Relaxed crystal structures

KLaSi (P4/nmm), relaxed in r2SCAN:
{"group": "P4/nmm", "origin": 2, "cell": {"a": 4.383, "c": 13.893}, "sites": [["K", "2c", 0.25, 0.25, 0.1446], ["La", "2c", 0.25, 0.25, 0.6024], ["Si", "2c", 0.25, 0.25, 0.3794]]}

KLaSi (Pnma), relaxed in r2SCAN:
{"group": "Pnma", "cell": {"a": 8.886, "b": 5.268, "c": 8.631}, "sites": [["La", "4c", 0.6559, 0.25, 0.0899], ["K", "4c", 0.5166, 0.25, 0.6669], ["Si", "4c", 0.3148, 0.25, 0.0945]]}

KLaSi (P4/nmm), relaxed in r2SCAN:
{"group": "P4/nmm", "origin": 2, "cell": {"a": 5.489, "c": 7.787}, "sites": [["La", "2a", 0.75, 0.25, 0], ["K", "2c", 0.25, 0.25, 0.6057], ["Si", "2c", 0.25, 0.25, 0.1763]]}

KLaSi (Cmcm), relaxed in r2SCAN:
{"group": "Cmcm", "cell": {"a": 4.376, "b": 28.094, "c": 3.936}, "sites": [["Si", "4c", 0, 0.4745, 0.25], ["La", "4c", 0, 0.0588, 0.25], ["K", "4c", 0, 0.319, 0.25]]}

LaSi (Cmcm), no spin, relaxed in r2SCAN:
{"group": "Cmcm", "cell": {"a": 4.6, "b": 11.289, "c": 3.987}, "sites": [["La", "4c", 0, 0.1406, 0.25], ["Si", "4c", 0, 0.4322, 0.25]]}

KLaSi (Pmmn), relaxed in r2SCAN:
{"group": "Pmmn", "origin": 2, "cell": {"a": 4.617, "b": 6.669, "c": 98.708}, "sites": [["Si", "4e", 0.25, 0.0639, 0.0464], ["Si", "4e", 0.25, 0.5637, 0.0216], ["Si", "4e", 0.25, 0.936, 0.8856], ["Si", "4e", 0.25, 0.4366, 0.9103], ["Si", "4e", 0.25, 0.0685, 0.1818], ["Si", "4e", 0.25, 0.565, 0.1578], ["La", "2b", 0.25, 0.75, 0.9731], ["La", "2a", 0.25, 0.25, 0.9589], ["La", "2b", 0.25, 0.75, 0.9354], ["La", "2a", 0.25, 0.25, 0.9965], ["La", "2a", 0.25, 0.25, 0.095], ["La", "2b", 0.25, 0.75, 0.1091], ["La", "2a", 0.25, 0.25, 0.1327], ["La", "2b", 0.25, 0.75, 0.0715], ["La", "2b", 0.25, 0.75, 0.8376], ["La", "2a", 0.25, 0.25, 0.8219], ["La", "2b", 0.25, 0.75, 0.8016], ["La", "2a", 0.25, 0.25, 0.86], ["K", "2b", 0.25, 0.75, 0.2142], ["K", "2b", 0.25, 0.75, 0.7574], ["K", "2b", 0.25, 0.75, 0.2665], ["K", "2b", 0.25, 0.75, 0.7089], ["K", "2b", 0.25, 0.75, 0.3157], ["K", "2b", 0.25, 0.75, 0.6597], ["K", "2b", 0.25, 0.75, 0.3648], ["K", "2b", 0.25, 0.75, 0.6107], ["K", "2b", 0.25, 0.75, 0.414], ["K", "2b", 0.25, 0.75, 0.5615], ["K", "2b", 0.25, 0.75, 0.4631], ["K", "2b", 0.25, 0.75, 0.5123]]}

KLaSi (P21/m), relaxed in r2SCAN:
{"group": "P2_1/m", "cell": {"a": 7.898, "b": 4.473, "c": 28.827, "beta": 92.39}, "sites": [["Si", "2e", 0.1367, 0.25, 0.0745], ["Si", "2e", 0.636, 0.25, 0.0745], ["Si", "2e", 0.3941, 0.25, 0.1259], ["Si", "2e", 0.894, 0.25, 0.125], ["La", "2e", 0.8521, 0.25, 0.843], ["La", "2e", 0.3502, 0.25, 0.8429], ["La", "2e", 0.6183, 0.25, 0.9565], ["La", "2e", 0.1186, 0.25, 0.9567], ["K", "2e", 0.4153, 0.25, 0.275], ["K", "2e", 0.0785, 0.25, 0.7002], ["K", "2e", 0.0899, 0.25, 0.4345], ["K", "2e", 0.4206, 0.25, 0.574]]}

KLaSi (P-1), relaxed in r2SCAN:
{"group": "P-1", "cell": {"a": 4.538, "b": 7.989, "c": 54.786, "alpha": 90.94, "beta": 91.37, "gamma": 90}, "sites": [["K", "2i", 0.008, 0.169, 0.0358], ["K", "2i", 0.0192, 0.8433, 0.1788], ["K", "2i", 0.0386, 0.5033, 0.1095], ["K", "2i", 0.1776, 0.598, 0.2545], ["K", "2i", 0.1802, 0.0975, 0.2545], ["K", "2i", 0.4267, 0.6578, 0.8167], ["K", "2i", 0.4763, 0.9935, 0.8922], ["K", "2i", 0.4874, 0.3326, 0.9634], ["La", "2i", 0.2265, 0.3658, 0.4184], ["La", "2i", 0.2265, 0.8658, 0.4184], ["La", "2i", 0.2436, 0.1225, 0.4776], ["La", "2i", 0.2436, 0.6225, 0.4776], ["La", "2i", 0.2865, 0.3892, 0.6268], ["La", "2i", 0.2865, 0.8892, 0.6268], ["La", "2i", 0.3034, 0.1457, 0.6852], ["La", "2i", 0.3034, 0.6458, 0.6852], ["Si", "2i", 0.2011, 0.106, 0.3304], ["Si", "2i", 0.2011, 0.606, 0.3303], ["Si", "2i", 0.2089, 0.359, 0.3574], ["Si", "2i", 0.2089, 0.859, 0.3574], ["Si", "2i", 0.2611, 0.1293, 0.5384], ["Si", "2i", 0.2611, 0.6293, 0.5384], ["Si", "2i", 0.2689, 0.3824, 0.5656], ["Si", "2i", 0.2689, 0.8823, 0.5656]]}
